Relaxed crystal structures

ScIn(BO3)2 (R-3), relaxed in HSE06:
{"group": "R-3", "cell": {"a": 4.793, "c": 15.436}, "sites": [["Sc", "3a", 0, 0, 0], ["In", "3b", 0, 0, 0.5], ["B", "6c", 0, 0, 0.2503], ["O", "18f", 0.0077, 0.2904, 0.7493]]}
